Relaxed structures: phosphorene on InSe

In the stack, the two sheets are strained by up to about 3% to share a cell.

The stack (In28P52Se28), relaxed in r2SCAN+rVV10:
108
Lattice="8.0129 0 0 2.4784 24.3736 0 0 0 24.9041" pbc="T T F"
Se 4.06 2.319 7
Se 8.067 2.319 6.999
Se 2.124 5.801 7.001
Se 6.131 5.802 7
Se 4.195 9.283 7
Se 8.201 9.284 7
Se 2.261 12.765 6.998
Se 6.266 12.766 6.999
Se 4.331 16.248 7
Se 8.338 16.248 6.999
Se 2.395 19.729 7.001
Se 6.402 19.729 7
Se 4.467 23.212 6.999
Se 8.472 23.212 6.999
In 3.999 0.001 8.275
In 8.006 0.001 8.276
In 2.064 3.483 8.275
In 6.07 3.483 8.275
In 4.134 6.965 8.275
In 8.14 6.966 8.275
In 2.199 10.449 8.274
In 6.205 10.449 8.274
In 4.27 13.928 8.274
In 8.278 13.928 8.274
In 2.334 17.412 8.275
In 6.343 17.411 8.275
In 4.406 20.895 8.275
In 8.411 20.895 8.275
In 3.998 0.002 11.064
In 8.004 0.002 11.06
In 2.062 3.483 11.064
In 6.072 3.485 11.062
In 4.137 6.968 11.063
In 8.139 6.965 11.062
In 2.2 10.447 11.061
In 6.202 10.447 11.063
In 4.271 13.933 11.064
In 8.277 13.93 11.06
In 2.338 17.411 11.063
In 6.339 17.409 11.063
In 4.403 20.893 11.062
In 8.415 20.895 11.062
Se 4.063 2.322 12.339
Se 8.065 2.315 12.339
Se 2.123 5.804 12.339
Se 6.133 5.799 12.343
Se 4.193 9.283 12.344
Se 8.201 9.287 12.335
Se 2.257 12.763 12.339
Se 6.27 12.768 12.339
Se 4.331 16.249 12.345
Se 8.339 16.243 12.336
Se 2.393 19.731 12.342
Se 6.403 19.727 12.338
Se 4.463 23.21 12.34
Se 8.475 23.215 12.339
P 5.394 1.443 15.814
P 3.21 1.709 15.824
P 8.052 3.321 15.827
P 5.872 3.583 15.814
P 2.698 5.19 15.824
P 8.526 5.459 15.818
P 5.35 7.073 15.821
P 3.171 7.333 15.816
P 8.011 8.937 15.831
P 5.832 9.209 15.82
P 2.651 10.819 15.817
P 8.483 11.082 15.816
P 5.305 12.689 15.829
P 3.129 12.96 15.829
P 7.964 14.568 15.815
P 5.784 14.83 15.818
P 2.602 16.443 15.82
P 8.436 16.711 15.831
P 5.261 18.319 15.818
P 3.084 18.58 15.825
P 7.919 20.193 15.818
P 5.736 20.461 15.82
P 2.558 22.069 15.814
P 8.392 22.331 15.828
P 5.222 23.943 15.826
P 3.039 24.209 15.815
P 0.059 0.508 17.9
P 5.894 0.769 17.901
P 2.716 2.384 17.907
P 0.539 2.645 17.909
P 5.371 4.258 17.9
P 3.193 4.521 17.909
P 8.029 6.134 17.902
P 5.853 6.393 17.904
P 2.67 8.007 17.902
P 8.505 8.272 17.913
P 5.328 9.883 17.902
P 3.151 10.144 17.901
P 7.985 11.756 17.901
P 5.808 12.02 17.907
P 2.626 13.63 17.91
P 8.461 13.893 17.9
P 5.283 15.509 17.902
P 3.105 15.766 17.902
P 7.939 17.379 17.913
P 5.762 17.645 17.903
P 2.581 19.258 17.906
P 8.417 19.516 17.903
P 5.241 21.131 17.906
P 3.062 21.394 17.902
P 7.894 23.006 17.909
P 5.717 23.268 17.908
